FrRbAg2TeSe (C2/m)

This crystal was derived from FrRbAg2Te2 (P-3m1; itself a constructed crystal) by replacing 50% of the Te by Se in an ordered pattern.

Our DFT code relaxed the cell in r2SCAN, with our DFT code's soft PAW datasets, plane waves to 500 eV, Gaussian smearing of 0.02 eV. That geometry also served for the hybrid HSE06 (VASP). A copy was also relaxed with PBEsol (our DFT code).

Computing times, on virtual CPUs of a shared AMD EPYC server
Method | k-points | One run
r2SCAN (our DFT code) | 5×5×5 | 2.3 min on 2 CPUs
r2SCAN (VASP) | 5×5×5 | not given
PBEsol (our DFT code) | 5×5×5 | 86 s on 2 CPUs
r2SCAN+D4+SOC (our DFT code) | 5×5×5 | 2.8 min on 6 CPUs
HISS (our DFT code) | 4×4×4 | 2 min on 8 CPUs
HSE06 (VASP) | 3×3×3 | not given
One run is the wall time to compute the 12-atom cell from scratch, at fixed geometry with those k-points, plus any analysis of its bands, orbitals and charges, which differs between methods. Semilocal runs correct the energies, forces and stresses of HISS (our DFT code) for a coarse k-mesh, and a single run's time leaves them out.

Spin-orbit coupling is left out of the properties listed below, though the crystal holds Te.

The crystal is monoclinic (C2/m). Its primitive cell in POSCAR format:
FrRbAg2TeSe
1.0
-2.355 4.079 0
-7.06 -4.0761 0.001
4.7064 -0.0021 10.692
Rb Ag Se Te Fr
2 4 2 2 2
Direct
0.25 0.25 0.5
0.75 0.75 0.5
0.6312 0.9773 0.2623
0.1338 0.456 0.2677
0.3662 0.044 0.7323
0.8688 0.5227 0.7377
0.865 0.1961 0.7299
0.635 0.3039 0.2701
0.37 0.7043 0.74
0.13 0.7957 0.26
0.0013 0.0172 0.0026
0.4987 0.4828 0.9974

At 0 K, r2SCAN finds no imaginary vibration at the zone centre. Its r2SCAN energy of mixing from FrRbAg2Te2 and FrRbAg2Se2 in the P-3m1 structure is +6 meV/atom.

Band gap (eV): r2SCAN gives 0.63, HSE06 gives 1.09, PBEsol gives 0.16
Formation energy (eV/atom): r2SCAN gives −0.770, PBEsol gives −0.612
Volume per atom (Å³): r2SCAN gives 34.21, PBEsol gives 32.79
Bulk modulus (GPa): PBEsol gives 29
Harmonic-mean electron mass (m_e): r2SCAN gives 0.097

In r2SCAN the gap is direct in this ordered cell; the valence edge is mainly Te p, Se p and Ag d. The hybrid HISS in our DFT code disagrees on the band gap, giving 1.39 eV.